Relaxed point defects in AgCuHgSnTe4 (I-4)

Each is one defect in a periodic cell, named by the atoms that it adds and removes. Nearby atoms may have rearranged, and its site needn't be the most stable one. Unless it was free, the lattice is the bulk crystal's, which may come from another functional.

Ag in place of one Sn atom (Ag7Cu6Hg6Sn5Te24, charge -1), relaxed in r2SCAN+rVV10:
48
Lattice="3.1833 -9.5499 -6.2056 3.1833 9.5499 -6.2056 9.5499 -3.1833 6.2056" pbc="T T T"
Ag 6.359 -0.006 -12.396
Hg 6.533 -3.274 -9.407
Sn 9.565 -0.018 -9.286
Hg 6.355 3.164 -9.247
Te 4.902 -4.878 -7.625
Te 7.919 -1.524 -7.601
Te 4.812 1.469 -7.565
Cu 6.365 -6.427 -6.194
Ag 3.207 -3.191 -6.226
Ag 9.644 -3.205 -6.216
Cu 6.41 -0.013 -6.212
Cu 12.761 -0.02 -6.19
Ag 9.542 3.161 -6.227
Cu 6.29 6.38 -6.198
Te 7.777 1.606 -4.862
Te 7.851 -4.836 -4.843
Te 4.879 -1.513 -4.802
Te 11.248 -1.51 -4.763
Te 4.95 4.745 -4.848
Te 4.865 -7.899 -4.75
Te 14.254 -4.859 -4.746
Hg 9.557 -6.393 -3.168
Hg 9.421 0.115 -3.226
Sn 6.372 -3.18 -3.121
Sn 12.736 -3.188 -3.091
Ag 6.367 3.164 -3.11
Sn 12.712 3.194 -3.101
Hg 3.264 0.103 -3.022
Hg 9.455 6.251 -2.999
Te 11.077 -11.05 -1.422
Te 8.067 -8.061 -1.402
Te 11.047 -4.67 -1.416
Te 4.704 -4.619 -1.392
Te 1.649 -1.663 -1.441
Te 8.006 -1.645 -1.433
Te 11.015 1.711 -1.436
Te 4.752 1.762 -1.431
Te 7.99 4.576 -1.417
Cu 9.514 -3.149 -0.024
Ag 6.284 0.002 0.003
Ag 12.695 0.054 0.002
Cu 9.574 3.228 0.029
Te 11.05 -8.02 1.426
Te 8.05 -4.693 1.399
Te 4.659 -1.691 1.43
Te 11.028 -1.657 1.402
Te 8.094 1.622 1.367
Sn 9.571 -0.001 3.124

Ag in place of one Sn atom (Ag7Cu6Hg6Sn5Te24, charge -2, atomic moments summing to 0.8 μB), relaxed in r2SCAN+rVV10:
48
Lattice="3.1833 -9.5499 -6.2056 3.1833 9.5499 -6.2056 9.5499 -3.1833 6.2056" pbc="T T T"
Ag 6.359 -0.004 -12.389
Hg 6.55 -3.28 -9.415
Sn 9.568 -0.028 -9.292
Hg 6.357 3.162 -9.239
Te 4.888 -4.873 -7.629
Te 7.917 -1.523 -7.608
Te 4.811 1.466 -7.56
Cu 6.356 -6.423 -6.204
Ag 3.206 -3.183 -6.228
Ag 9.635 -3.199 -6.207
Cu 6.41 -0.019 -6.216
Ag 9.547 3.162 -6.217
Cu 6.284 6.391 -6.206
Te 7.779 1.596 -4.857
Te 7.843 -4.84 -4.841
Te 4.881 -1.513 -4.798
Te 11.253 -1.505 -4.758
Te 4.953 4.747 -4.845
Te 4.867 -7.897 -4.745
Te 14.253 -4.867 -4.745
Hg 9.563 -6.392 -3.169
Hg 9.415 0.12 -3.225
Sn 6.366 -3.189 -3.119
Sn 12.749 -3.184 -3.105
Ag 6.364 3.156 -3.103
Sn 12.708 3.192 -3.102
Hg 3.266 0.115 -3.019
Hg 9.447 6.246 -2.979
Te 1.642 -1.657 -1.454
Te 11.082 -11.044 -1.425
Te 8.062 -8.063 -1.412
Te 11.055 -4.662 -1.425
Te 4.702 -4.623 -1.381
Te 8.003 -1.661 -1.438
Te 11.019 1.711 -1.437
Te 4.753 1.753 -1.41
Te 7.97 4.579 -1.406
Cu 9.58 -9.562 0.014
Cu 9.516 -3.153 -0.029
Ag 6.296 -0.001 0.003
Ag 12.701 0.059 -0.001
Cu 9.567 3.234 0.017
Te 11.053 -8.018 1.427
Te 8.052 -4.69 1.403
Te 4.663 -1.698 1.428
Te 11.028 -1.657 1.394
Te 8.1 1.624 1.366
Sn 9.575 -0.001 3.116

Cu in place of one Te atom (Ag6Cu7Hg6Sn6Te23, charge +1), relaxed in r2SCAN+rVV10:
48
Lattice="3.1833 -9.5499 -6.2056 3.1833 9.5499 -6.2056 9.5499 -3.1833 6.2056" pbc="T T T"
Hg 6.167 -3.444 -9.495
Hg 6.387 3.209 -9.26
Te 7.998 -1.604 -7.658
Te 4.818 -4.902 -7.525
Te 4.862 1.546 -7.503
Cu 6.348 -0.194 -6.37
Cu 8.876 0.499 -6.434
Cu 6.387 -6.369 -6.14
Ag 3.215 -3.151 -6.084
Cu 12.712 -0.099 -6.085
Cu 6.382 6.328 -6.146
Ag 9.651 -3.113 -5.958
Ag 9.541 3.024 -6.037
Te 4.895 -7.906 -4.768
Te 14.201 -4.819 -4.799
Te 4.959 4.751 -4.764
Te 7.848 -4.822 -4.747
Te 4.963 -1.506 -4.702
Te 11.212 -1.419 -4.524
Hg 9.068 1.003 -3.898
Sn 6.428 -9.603 -3.175
Sn 6.613 2.938 -3.234
Hg 9.644 -6.269 -3.129
Sn 6.451 -3.15 -2.954
Sn 12.756 -3.172 -2.993
Hg 3.202 0.079 -3.044
Sn 12.704 3.172 -3.024
Hg 9.474 6.261 -2.989
Te 8.218 -1.498 -1.627
Te 10.896 1.663 -1.511
Te 1.717 -1.728 -1.387
Te 4.768 1.761 -1.411
Te 11.038 -11.093 -1.332
Te 8.033 -8.154 -1.349
Te 4.766 -4.734 -1.29
Te 11.079 -4.66 -1.296
Te 7.898 4.647 -1.326
Cu 9.448 -3.108 -0.056
Ag 6.416 -0.059 -0.117
Ag 0.054 -0.039 0.002
Ag 12.633 0.079 0.046
Cu 9.509 3.191 0.022
Te 8.034 -4.716 1.437
Te 4.773 -1.703 1.379
Te 10.984 -1.67 1.44
Te 8.044 1.606 1.447
Te 11.027 -8.024 1.457
Sn 9.509 -0.04 3.18

Cu in place of one Te atom (Ag6Cu7Hg6Sn6Te23, charge -1), relaxed in r2SCAN+rVV10:
48
Lattice="3.1833 -9.5499 -6.2056 3.1833 9.5499 -6.2056 9.5499 -3.1833 6.2056" pbc="T T T"
Hg 6.239 -3.596 -9.564
Hg 6.31 3.176 -9.212
Te 8.015 -1.612 -7.668
Te 4.757 -4.857 -7.516
Te 4.802 1.525 -7.455
Cu 8.913 0.538 -6.548
Cu 6.383 -0.169 -6.415
Ag 9.651 3.057 -6.177
Cu 6.301 -6.309 -6.109
Ag 3.174 -3.082 -6.08
Cu 12.702 -0.122 -6.069
Cu 6.39 6.3 -6.137
Ag 9.689 -3.033 -5.904
Te 14.266 -4.908 -4.796
Te 7.832 -4.781 -4.751
Te 4.839 -7.887 -4.729
Te 4.984 -1.469 -4.711
Te 5.048 4.632 -4.741
Te 11.264 -1.404 -4.408
Hg 9.081 1.142 -4.075
Sn 6.415 -9.596 -3.186
Hg 9.656 -6.236 -3.152
Sn 6.639 2.767 -3.095
Sn 12.816 -3.227 -3.045
Sn 6.433 -3.146 -2.952
Hg 3.232 0.089 -3.006
Sn 12.692 3.171 -3.042
Hg 9.439 6.211 -2.962
Te 8.175 -1.48 -1.634
Te 10.864 1.661 -1.581
Te 8.121 -8.17 -1.458
Te 1.72 -1.769 -1.395
Te 11.032 -11.118 -1.329
Te 4.756 -4.753 -1.302
Te 11.062 -4.603 -1.314
Te 4.675 1.749 -1.262
Te 7.856 4.663 -1.264
Ag 6.417 -0.062 -0.066
Cu 9.426 -3.045 -0.046
Ag 0.066 -0.057 -0.007
Cu 9.516 3.182 -0.001
Ag 12.579 0.15 0.055
Te 11.024 -8.019 1.45
Te 8.045 -4.693 1.422
Te 4.752 -1.726 1.396
Te 8.068 1.616 1.449
Te 10.993 -1.661 1.466
Sn 9.498 -0.049 3.199

Cu in place of one Te atom (Ag6Cu7Hg6Sn6Te23, charge -3), loosely relaxed in r2SCAN+rVV10:
48
Lattice="3.1833 -9.5499 -6.2056 3.1833 9.5499 -6.2056 9.5499 -3.1833 6.2056" pbc="T T T"
Hg 6.119 -2.946 -9.293
Sn 9.605 -0.049 -9.27
Hg 6.294 2.959 -9.337
Te 7.968 -1.58 -7.582
Te 4.789 -4.878 -7.55
Te 5.33 1.885 -6.937
Cu 6.314 -6.405 -6.189
Cu 6.459 -0.201 -6.178
Cu 12.725 -0.112 -6.193
Ag 3.163 9.331 -6.16
Ag 9.58 -3.325 -6.093
Ag 3.164 -3.125 -6.115
Cu 6.368 6.24 -6.059
Cu 7.403 2.159 -5.532
Te 4.878 -8.018 -4.802
Te 13.951 -4.787 -4.778
Te 11.122 -1.506 -4.78
Te 7.741 -4.86 -4.727
Te 4.979 -1.579 -4.645
Hg 9.318 0.805 -4.477
Te 4.734 5.012 -4.519
Sn 6.386 2.977 -3.319
Hg 9.708 -6.226 -3.217
Hg 3.216 0.018 -3.036
Sn 12.729 3.104 -3.027
Hg 9.497 6.216 -2.984
Sn 12.878 -2.809 -2.893
Sn 6.368 -3.275 -2.795
Te 8.212 -1.563 -1.645
Te 10.94 1.533 -1.634
Te 8.217 -8.097 -1.535
Te 11.131 -11.128 -1.374
Te 11.118 -4.624 -1.415
Te 1.741 -1.812 -1.383
Te 7.916 4.533 -1.415
Te 4.725 1.696 -1.331
Te 4.671 -4.96 -1.15
Cu 9.525 -3.105 -0.092
Ag 6.433 -0.15 -0.097
Cu 9.572 3.067 -0.118
Ag 6.63 -6.502 0.05
Ag 12.642 0.241 0.131
Te 11.036 -8.092 1.435
Te 4.721 -1.72 1.435
Te 11.07 -1.676 1.403
Te 8.092 1.574 1.366
Te 8.148 -4.68 1.466
Sn 9.563 -0.04 3.125

Cu in place of one Te atom (Ag6Cu7Hg6Sn6Te23, charge -2, atomic moments summing to 0.7 μB), loosely relaxed in r2SCAN+rVV10:
48
Lattice="3.1833 -9.5499 -6.2056 3.1833 9.5499 -6.2056 9.5499 -3.1833 6.2056" pbc="T T T"
Hg 6.131 -3.003 -9.292
Sn 9.603 -0.056 -9.28
Hg 6.331 2.99 -9.343
Te 7.946 -1.568 -7.591
Te 4.803 -4.891 -7.544
Te 5.3 1.843 -6.982
Cu 6.354 -6.41 -6.193
Cu 12.706 -0.124 -6.185
Ag 9.582 -3.26 -6.083
Ag 3.161 -3.148 -6.117
Cu 6.446 -0.216 -6.132
Cu 6.361 6.244 -6.073
Cu 7.38 2.142 -5.554
Te 4.899 -8.016 -4.822
Te 13.977 -4.822 -4.794
Te 7.778 -4.863 -4.742
Te 11.125 -1.486 -4.731
Te 4.966 -1.606 -4.631
Te 4.75 4.977 -4.557
Hg 9.28 0.804 -4.432
Sn 6.445 3.036 -3.322
Hg 9.712 -6.241 -3.182
Hg 3.207 0.016 -3.04
Sn 12.738 3.095 -3.021
Hg 9.505 6.251 -2.996
Sn 12.899 -2.872 -2.884
Sn 6.41 -3.272 -2.82
Te 8.212 -1.566 -1.622
Te 10.925 1.533 -1.638
Te 8.187 -8.1 -1.508
Te 11.12 -11.116 -1.366
Te 11.11 -4.622 -1.38
Te 1.734 -1.796 -1.381
Te 4.77 1.718 -1.404
Te 7.919 4.578 -1.402
Te 4.682 -4.919 -1.19
Cu 9.504 -3.111 -0.06
Ag 6.416 -0.128 -0.104
Cu 9.554 3.067 -0.13
Ag 6.606 -6.484 0.05
Ag 12.707 6.165 0.047
Ag 12.626 0.216 0.116
Te 11.033 -8.107 1.435
Te 4.722 -1.719 1.419
Te 11.052 -1.675 1.42
Te 8.076 1.58 1.369
Te 8.136 -4.699 1.48
Sn 9.553 -0.026 3.13

Cu in place of one Sn atom (Ag6Cu7Hg6Sn5Te24, charge -3), relaxed in r2SCAN+rVV10:
48
Lattice="3.1833 -9.5499 -6.2056 3.1833 9.5499 -6.2056 9.5499 -3.1833 6.2056" pbc="T T T"
Hg 6.553 -3.275 -9.474
Sn 9.565 -0.034 -9.304
Hg 6.39 3.139 -9.264
Te 4.871 -4.862 -7.642
Te 7.889 -1.487 -7.619
Te 4.829 1.487 -7.545
Cu 6.413 -6.398 -6.267
Ag 9.62 -3.224 -6.294
Ag 3.2 -3.181 -6.213
Ag 15.905 -3.182 -6.19
Cu 6.423 0.026 -6.169
Cu 12.716 0.002 -6.202
Cu 6.29 6.352 -6.17
Ag 9.496 3.136 -6.119
Ag 3.225 3.277 -6.134
Te 4.912 -7.892 -4.794
Te 14.212 -4.881 -4.79
Te 7.853 -4.831 -4.84
Te 4.891 -1.515 -4.786
Te 11.226 -1.537 -4.785
Te 7.691 1.655 -4.702
Te 5.071 4.681 -4.698
Hg 9.427 0.127 -3.237
Hg 9.56 -6.386 -3.149
Sn 6.364 -3.202 -3.104
Sn 12.774 -3.167 -3.118
Cu 6.374 3.143 -3.101
Sn 12.719 3.186 -3.089
Hg 3.288 0.133 -2.978
Hg 9.397 6.218 -2.959
Te 4.851 1.848 -1.509
Te 7.855 4.479 -1.509
Te 11.047 -11.046 -1.43
Te 8.012 -8.039 -1.406
Te 4.703 -4.649 -1.366
Te 11.071 -4.65 -1.43
Te 1.663 -1.676 -1.431
Te 8.003 -1.672 -1.429
Te 11.06 1.687 -1.417
Cu 9.512 3.223 -0.062
Cu 9.52 -3.158 -0.022
Ag 6.286 0.046 -0.048
Te 11.043 -8.036 1.425
Te 8.06 -4.701 1.418
Te 4.677 -1.678 1.408
Te 11.039 -1.653 1.395
Te 8.089 1.63 1.366
Sn 9.563 -0.005 3.109

Cu in place of one Sn atom (Ag6Cu7Hg6Sn5Te24, charge -1), relaxed in r2SCAN+rVV10:
48
Lattice="3.1833 -9.5499 -6.2056 3.1833 9.5499 -6.2056 9.5499 -3.1833 6.2056" pbc="T T T"
Ag 6.364 -0.009 -12.403
Hg 6.526 -3.274 -9.425
Sn 9.565 -0.011 -9.29
Hg 6.382 3.163 -9.28
Te 4.899 -4.888 -7.63
Te 7.896 -1.489 -7.602
Te 4.823 1.492 -7.577
Ag 9.636 -3.233 -6.294
Cu 6.425 -6.418 -6.228
Ag 3.21 -3.194 -6.219
Cu 6.405 0.036 -6.178
Cu 12.727 -0.034 -6.193
Ag 9.5 3.139 -6.158
Cu 6.29 6.326 -6.152
Ag 3.202 3.256 -6.144
Te 4.899 -7.897 -4.789
Te 14.231 -4.867 -4.778
Te 7.87 -4.825 -4.841
Te 4.886 -1.514 -4.8
Te 11.209 -1.536 -4.782
Te 7.684 1.683 -4.736
Te 5.054 4.666 -4.715
Hg 9.425 0.133 -3.227
Hg 9.55 -6.39 -3.145
Sn 6.372 -3.186 -3.115
Sn 12.743 -3.178 -3.099
Cu 6.374 3.152 -3.091
Sn 12.73 3.191 -3.091
Hg 3.288 0.107 -2.994
Hg 9.425 6.234 -3.009
Te 4.841 1.853 -1.535
Te 7.898 4.492 -1.531
Te 11.053 -11.064 -1.428
Te 8.037 -8.048 -1.382
Te 11.058 -4.662 -1.413
Te 4.712 -4.635 -1.387
Te 1.679 -1.685 -1.413
Te 8.004 -1.646 -1.431
Te 11.041 1.705 -1.41
Cu 9.518 -3.145 -0.018
Ag 6.267 0.041 -0.045
Cu 9.521 3.235 -0.02
Te 11.04 -8.034 1.411
Te 8.059 -4.701 1.405
Te 4.665 -1.668 1.412
Te 11.038 -1.659 1.41
Te 8.075 1.628 1.365
Sn 9.555 -0.007 3.117

Cu in place of one Sn atom (Ag6Cu7Hg6Sn5Te24, charge -2, atomic moments summing to 0.8 μB), relaxed in r2SCAN+rVV10:
48
Lattice="3.1833 -9.5499 -6.2056 3.1833 9.5499 -6.2056 9.5499 -3.1833 6.2056" pbc="T T T"
Ag 6.361 -0.005 -12.395
Hg 6.542 -3.279 -9.44
Sn 9.565 -0.021 -9.296
Hg 6.383 3.156 -9.269
Te 4.885 -4.881 -7.634
Te 7.895 -1.488 -7.607
Te 4.822 1.487 -7.564
Ag 9.636 -3.231 -6.297
Cu 6.418 -6.408 -6.238
Ag 3.207 -3.187 -6.222
Cu 6.411 0.029 -6.176
Cu 12.727 -0.024 -6.192
Cu 6.298 6.343 -6.17
Ag 9.501 3.135 -6.148
Ag 3.204 3.262 -6.139
Te 4.904 -7.893 -4.787
Te 14.226 -4.873 -4.779
Te 7.865 -4.824 -4.838
Te 4.887 -1.516 -4.794
Te 11.213 -1.537 -4.781
Te 7.682 1.674 -4.727
Te 5.061 4.675 -4.72
Hg 9.421 0.137 -3.233
Hg 9.554 -6.387 -3.147
Sn 6.371 -3.191 -3.113
Sn 12.755 -3.174 -3.109
Cu 6.363 3.15 -3.098
Sn 12.726 3.191 -3.093
Hg 3.29 0.116 -2.986
Hg 9.417 6.227 -2.985
Te 4.841 1.851 -1.519
Te 7.882 4.481 -1.524
Te 11.055 -11.056 -1.426
Te 8.03 -8.05 -1.391
Te 11.063 -4.654 -1.42
Te 4.714 -4.641 -1.383
Te 1.669 -1.678 -1.422
Te 8.002 -1.657 -1.433
Te 11.05 1.701 -1.415
Cu 9.517 -3.148 -0.02
Ag 6.274 0.041 -0.048
Cu 9.52 3.229 -0.029
Te 11.043 -8.032 1.417
Te 8.059 -4.7 1.409
Te 4.67 -1.672 1.41
Te 11.037 -1.659 1.41
Te 8.077 1.627 1.367
Sn 9.556 -0.007 3.113

Hg in place of one Sn atom (Ag6Cu6Hg7Sn5Te24, charge -2), relaxed in r2SCAN+rVV10:
48
Lattice="3.1833 -9.5499 -6.2056 3.1833 9.5499 -6.2056 9.5499 -3.1833 6.2056" pbc="T T T"
Hg 6.512 -3.255 -9.403
Sn 9.562 -0.029 -9.304
Hg 6.357 3.155 -9.248
Te 4.859 -4.854 -7.632
Te 7.909 -1.518 -7.628
Te 4.822 1.461 -7.561
Cu 6.324 -6.391 -6.218
Ag 3.186 -3.179 -6.212
Ag 9.587 -3.171 -6.181
Ag 15.907 -3.177 -6.195
Cu 6.398 -0.039 -6.225
Te 7.841 1.524 -4.864
Te 4.915 4.801 -4.859
Te 4.864 -7.898 -4.756
Te 7.83 -4.851 -4.831
Te 14.253 -4.856 -4.753
Te 4.88 -1.523 -4.795
Te 11.27 -1.506 -4.765
Hg 9.572 -6.389 -3.159
Hg 9.463 0.075 -3.18
Sn 6.361 -3.197 -3.112
Sn 12.76 -3.182 -3.114
Hg 6.389 3.157 -3.096
Sn 12.706 3.182 -3.103
Hg 3.238 0.09 -3.046
Hg 9.477 6.272 -3
Te 1.633 -1.662 -1.455
Te 11.078 -11.026 -1.425
Te 8.039 -8.053 -1.429
Te 11.069 -4.662 -1.434
Te 4.693 -4.635 -1.381
Te 8.008 -1.684 -1.431
Te 4.709 1.704 -1.363
Te 11.035 1.705 -1.427
Te 8.004 4.647 -1.346
Cu 9.56 -9.535 -0.007
Ag 6.368 -6.366 -0.004
Cu 9.527 -3.171 -0.036
Cu 3.133 -3.135 -0.018
Ag 6.333 -0.015 0.011
Ag 12.711 0.035 -0.008
Cu 9.575 3.221 0.019
Te 11.043 -8.024 1.425
Te 8.06 -4.694 1.403
Te 4.672 -1.696 1.428
Te 11.026 -1.661 1.384
Te 8.103 1.628 1.374
Sn 9.578 -0.002 3.107

Hg in place of one Sn atom (Ag6Cu6Hg7Sn5Te24, charge -1, atomic moments summing to 0.8 μB), relaxed in r2SCAN+rVV10:
48
Lattice="3.1833 -9.5499 -6.2056 3.1833 9.5499 -6.2056 9.5499 -3.1833 6.2056" pbc="T T T"
Hg 6.498 -3.252 -9.39
Sn 9.564 -0.019 -9.296
Hg 6.351 3.165 -9.258
Te 4.875 -4.867 -7.624
Te 7.912 -1.523 -7.62
Te 4.824 1.467 -7.568
Cu 6.33 -6.403 -6.194
Ag 3.193 -3.181 -6.22
Ag 9.597 -3.181 -6.181
Ag 15.908 -3.182 -6.2
Cu 6.401 -0.032 -6.223
Cu 6.311 6.405 -6.219
Te 7.841 1.539 -4.871
Te 4.907 4.802 -4.863
Te 4.857 -7.905 -4.752
Te 7.835 -4.845 -4.832
Te 14.254 -4.847 -4.754
Te 4.882 -1.521 -4.802
Te 11.267 -1.51 -4.768
Hg 9.563 -6.39 -3.162
Hg 9.459 0.068 -3.188
Sn 6.362 -3.19 -3.113
Sn 12.747 -3.186 -3.1
Hg 3.237 0.082 -3.061
Hg 6.381 3.157 -3.088
Sn 12.712 3.187 -3.104
Hg 9.487 6.279 -3.02
Te 1.642 -1.66 -1.453
Te 11.079 -11.032 -1.422
Te 8.053 -8.056 -1.417
Te 11.056 -4.667 -1.426
Te 4.694 -4.633 -1.39
Te 8.009 -1.672 -1.43
Te 4.704 1.703 -1.373
Te 11.026 1.707 -1.434
Te 8.024 4.645 -1.358
Cu 9.568 -9.546 0.004
Ag 6.37 -6.366 -0.019
Cu 9.522 -3.164 -0.028
Ag 6.325 -0.016 0.016
Ag 12.704 0.037 -0.011
Cu 9.583 3.216 0.033
Te 11.046 -8.018 1.421
Te 8.057 -4.695 1.399
Te 4.665 -1.692 1.429
Te 11.027 -1.657 1.386
Te 8.098 1.626 1.374
Sn 9.575 -0.003 3.114

Sn in place of one Te atom (Ag6Cu6Hg6Sn7Te23, charge -2), relaxed in r2SCAN+rVV10:
48
Lattice="3.1833 -9.5499 -6.2056 3.1833 9.5499 -6.2056 9.5499 -3.1833 6.2056" pbc="T T T"
Ag 6.386 -0.031 -12.373
Hg 6.346 -3.243 -9.347
Sn 9.552 -0.016 -9.29
Hg 6.356 3.182 -9.201
Te 4.796 -4.87 -7.583
Te 7.894 -1.56 -7.643
Te 4.841 1.435 -7.566
Cu 6.323 -0.134 -6.303
Cu 6.336 -6.336 -6.178
Cu 12.758 -0.022 -6.189
Ag 3.229 3.228 -6.188
Ag 9.581 -3.18 -6.141
Sn 7.823 1.53 -5.198
Te 4.875 -7.885 -4.753
Te 14.199 -4.88 -4.808
Te 7.814 -4.804 -4.775
Te 4.834 -1.493 -4.794
Te 11.217 -1.476 -4.762
Te 4.917 4.85 -4.749
Hg 9.223 0.241 -3.3
Sn 12.735 -3.135 -3.164
Sn 6.502 3.038 -3.248
Hg 9.554 -6.368 -3.133
Sn 6.314 -3.15 -3.072
Hg 3.212 0.071 -3.034
Sn 12.724 3.167 -3.044
Hg 9.498 6.311 -3.044
Te 11.085 -4.661 -1.46
Te 11.096 -11.055 -1.395
Te 8.069 -8.072 -1.41
Te 1.704 -1.702 -1.39
Te 8.038 -1.714 -1.411
Te 11.058 1.641 -1.429
Te 4.72 1.785 -1.384
Te 7.96 4.637 -1.396
Te 4.779 -4.706 -1.32
Cu 9.56 3.174 -0.064
Ag 12.689 -6.345 0.03
Cu 3.225 -3.187 0.027
Cu 9.594 -3.175 -0.022
Ag 6.382 0.021 -0.049
Ag 6.492 -6.352 0.073
Te 4.708 -1.634 1.419
Te 11.067 -1.642 1.397
Te 8.099 1.646 1.387
Te 11.036 -8.038 1.458
Te 8.135 -4.662 1.454
Sn 9.556 -0.016 3.101

Sn in place of one Te atom (Ag6Cu6Hg6Sn7Te23, charge -1, atomic moments summing to 0.6 μB), relaxed in r2SCAN+rVV10:
48
Lattice="3.1833 -9.5499 -6.2056 3.1833 9.5499 -6.2056 9.5499 -3.1833 6.2056" pbc="T T T"
Hg 6.316 -3.237 -9.347
Sn 9.554 -0.023 -9.307
Hg 6.355 3.174 -9.257
Te 7.92 -1.583 -7.658
Te 4.791 -4.857 -7.569
Te 4.801 1.451 -7.62
Cu 6.301 -0.144 -6.395
Cu 6.335 -6.335 -6.192
Cu 12.766 -0.043 -6.176
Ag 3.225 3.191 -6.16
Ag 3.208 9.513 -6.173
Ag 9.581 -3.197 -6.122
Ag 3.173 -3.118 -6.145
Cu 6.366 6.348 -6.148
Sn 7.805 1.491 -5.188
Te 4.88 -7.893 -4.767
Te 14.188 -4.873 -4.816
Te 7.814 -4.826 -4.766
Te 11.228 -1.495 -4.753
Te 4.908 -1.476 -4.749
Te 4.89 4.829 -4.726
Hg 9.389 0.373 -3.313
Sn 12.708 -3.178 -3.158
Sn 6.472 3.04 -3.215
Hg 9.58 -6.346 -3.128
Sn 12.74 3.181 -3.054
Sn 6.376 -3.155 -3.035
Hg 3.203 0.075 -3.028
Hg 9.492 6.32 -3.022
Te 8.083 -1.633 -1.463
Te 11.1 -11.064 -1.391
Te 8.088 -8.114 -1.429
Te 11.068 -4.645 -1.409
Te 1.706 -1.704 -1.389
Te 11.103 1.684 -1.375
Te 4.728 1.77 -1.368
Te 7.95 4.633 -1.394
Te 4.723 -4.687 -1.339
Ag 6.506 -6.356 -0.061
Cu 9.524 -3.145 -0.017
Ag 6.376 -0.015 -0.037
Cu 9.529 3.17 -0.043
Te 11.038 -8.021 1.433
Te 4.695 -1.658 1.416
Te 11.041 -1.66 1.415
Te 8.076 1.634 1.399
Te 8.086 -4.687 1.453
Sn 9.554 -0.011 3.117

Sn in place of one Ag atom (Ag5Cu6Hg6Sn7Te24, charge +3), relaxed in r2SCAN+rVV10:
48
Lattice="3.1833 -9.5499 -6.2056 3.1833 9.5499 -6.2056 9.5499 -3.1833 6.2056" pbc="T T T"
Sn 9.609 -0.092 -9.257
Hg 6.586 -3.314 -9.204
Hg 6.189 3.294 -9.186
Te 4.822 -4.843 -7.598
Te 7.88 -1.462 -7.554
Te 4.845 1.463 -7.562
Cu 6.325 -6.38 -6.281
Ag 9.479 -3.222 -6.161
Cu 12.724 -0.033 -6.157
Sn 3.192 9.527 -6.184
Cu 6.348 -0.014 -6.144
Te 7.778 -4.901 -4.789
Te 4.857 -1.559 -4.794
Te 11.198 -1.546 -4.811
Te 7.861 1.529 -4.819
Te 4.915 4.809 -4.841
Te 4.895 -7.84 -4.722
Te 14.203 -4.919 -4.713
Hg 3.33 0.204 -3.227
Hg 9.443 6.179 -3.201
Hg 9.529 -6.341 -3.099
Sn 6.361 -3.185 -3.097
Sn 12.69 -3.095 -3.07
Hg 9.502 -0.007 -3.109
Sn 12.624 3.141 -3.144
Sn 6.4 3.174 -3.114
Te 11.032 -11.044 -1.467
Te 1.716 -1.689 -1.511
Te 8.064 -8.089 -1.41
Te 11.091 -4.675 -1.429
Te 4.693 -4.649 -1.396
Te 8.006 -1.694 -1.41
Te 4.755 1.717 -1.378
Te 11.061 1.658 -1.404
Te 7.979 4.679 -1.363
Cu 9.539 -3.197 -0.081
Cu 9.566 3.192 -0.056
Ag 6.373 -6.385 -0.024
Ag 12.715 -6.351 0
Cu 3.191 -3.138 0.016
Ag 6.441 0.041 0.017
Ag 12.728 -0.01 0.002
Te 8.072 -4.71 1.34
Te 11.007 -1.681 1.347
Te 11.013 -7.997 1.38
Te 4.72 -1.635 1.374
Te 8.103 1.705 1.428
Sn 9.64 0.038 3.048

Sn in place of one Ag atom (Ag5Cu6Hg6Sn7Te24, charge +1), relaxed in r2SCAN+rVV10:
48
Lattice="3.1833 -9.5499 -6.2056 3.1833 9.5499 -6.2056 9.5499 -3.1833 6.2056" pbc="T T T"
Sn 9.629 -0.041 -9.254
Hg 6.518 -3.275 -9.197
Hg 6.336 3.191 -9.241
Te 4.828 -4.884 -7.574
Te 7.902 -1.446 -7.571
Te 4.835 1.479 -7.583
Cu 6.402 -6.337 -6.228
Ag 9.548 -3.164 -6.187
Cu 6.356 0.016 -6.181
Ag 9.537 3.177 -6.171
Cu 6.392 6.275 -6.174
Cu 12.671 0.069 -6.117
Te 7.876 -4.838 -4.794
Te 4.894 -1.547 -4.81
Te 11.255 -1.542 -4.784
Te 7.862 1.511 -4.788
Te 4.877 4.782 -4.805
Te 5.002 -7.837 -4.692
Te 14.099 -5.055 -4.606
Hg 3.258 0.081 -3.173
Hg 9.495 6.282 -3.215
Hg 9.574 -6.378 -3.101
Sn 6.38 -3.193 -3.109
Sn 12.714 -3.176 -3.061
Hg 9.543 -0.023 -3.091
Sn 12.738 3.13 -3.13
Sn 6.389 3.163 -3.104
Te 10.821 -10.792 -1.657
Te 1.82 -1.822 -1.521
Te 8.022 -8.013 -1.371
Te 4.75 -4.692 -1.404
Te 11.047 -4.648 -1.387
Te 7.993 -1.683 -1.406
Te 4.723 1.71 -1.401
Te 11.072 1.698 -1.413
Te 7.996 4.714 -1.427
Cu 9.503 3.192 -0.093
Sn 12.623 6.379 -0.077
Ag 12.723 -6.336 -0.021
Cu 9.506 -3.165 -0.027
Ag 6.352 -0.002 0.009
Ag 12.701 -0.016 -0.004
Te 8.048 1.676 1.347
Te 11.085 -8.041 1.396
Te 8.094 -4.738 1.391
Te 4.637 -1.668 1.355
Te 11.003 -1.674 1.389
Sn 9.58 0.069 3.038
